Relaxed crystal structures

LaAuIn (Pnma), relaxed in r2SCAN:
{"group": "Pnma", "cell": {"a": 7.706, "b": 4.815, "c": 8.293}, "sites": [["La", "4c", 0.0116, 0.25, 0.7074], ["Au", "4c", 0.2873, 0.25, 0.4114], ["In", "4c", 0.1842, 0.25, 0.0825]]}

La2GdAu3In3 (Amm2), relaxed in r2SCAN:
{"group": "Amm2", "cell": {"a": 4.243, "b": 13.498, "c": 7.78}, "sites": [["Gd", "2a", 0, 0, 0.593], ["La", "4d", 0, 0.2935, 0.71], ["In", "2b", 0.5, 0, 0.2523], ["In", "4e", 0.5, 0.1233, 0.8765], ["Au", "4e", 0.5, 0.3384, 0.0044], ["Au", "2a", 0, 0, -0.0026]]}

YAuIn (F-43m), relaxed in r2SCAN:
{"group": "F-43m", "cell": {"a": 6.742}, "sites": [["Y", "4b", 0.5, 0.5, 0.5], ["In", "4a", 0, 0, 0], ["Au", "4c", 0.25, 0.25, 0.25]]}

LaAuIn (P-6m2), relaxed in r2SCAN:
{"group": "P-6m2", "cell": {"a": 4.853, "c": 7.671}, "sites": [["La", "1a", 0, 0, 0], ["La", "1b", 0, 0, 0.5], ["Au", "2h", "1/3", "2/3", 0.2603], ["In", "2i", "2/3", "1/3", 0.2262]]}

LuAuIn (F-43m), relaxed in r2SCAN:
{"group": "F-43m", "cell": {"a": 6.644}, "sites": [["Lu", "4b", 0.5, 0.5, 0.5], ["In", "4a", 0, 0, 0], ["Au", "4c", 0.25, 0.25, 0.25]]}

Y3Au4In5 (P-43m), relaxed in r2SCAN:
{"group": "P-43m", "cell": {"a": 6.701}, "sites": [["In", "1a", 0, 0, 0], ["Y", "3c", 0, 0.5, 0.5], ["In", "1b", 0.5, 0.5, 0.5], ["In", "3d", 0.5, 0, 0], ["Au", "4e", 0.246, 0.246, 0.246]]}

La5Au6In7 (Amm2), relaxed in r2SCAN:
{"group": "Amm2", "cell": {"a": 8.749, "b": 13.198, "c": 7.755}, "sites": [["In", "2a", 0, 0, 0.585], ["La", "4d", 0, 0.2919, 0.702], ["La", "2b", 0.5, 0, 0.5746], ["La", "4e", 0.5, 0.2937, 0.6951], ["In", "4c", 0.2473, 0, 0.2336], ["In", "8f", 0.2475, 0.1232, 0.8644], ["Au", "8f", 0.2456, 0.339, -0.0091], ["Au", "2a", 0, 0, -0.0144], ["Au", "2b", 0.5, 0, -0.0199]]}
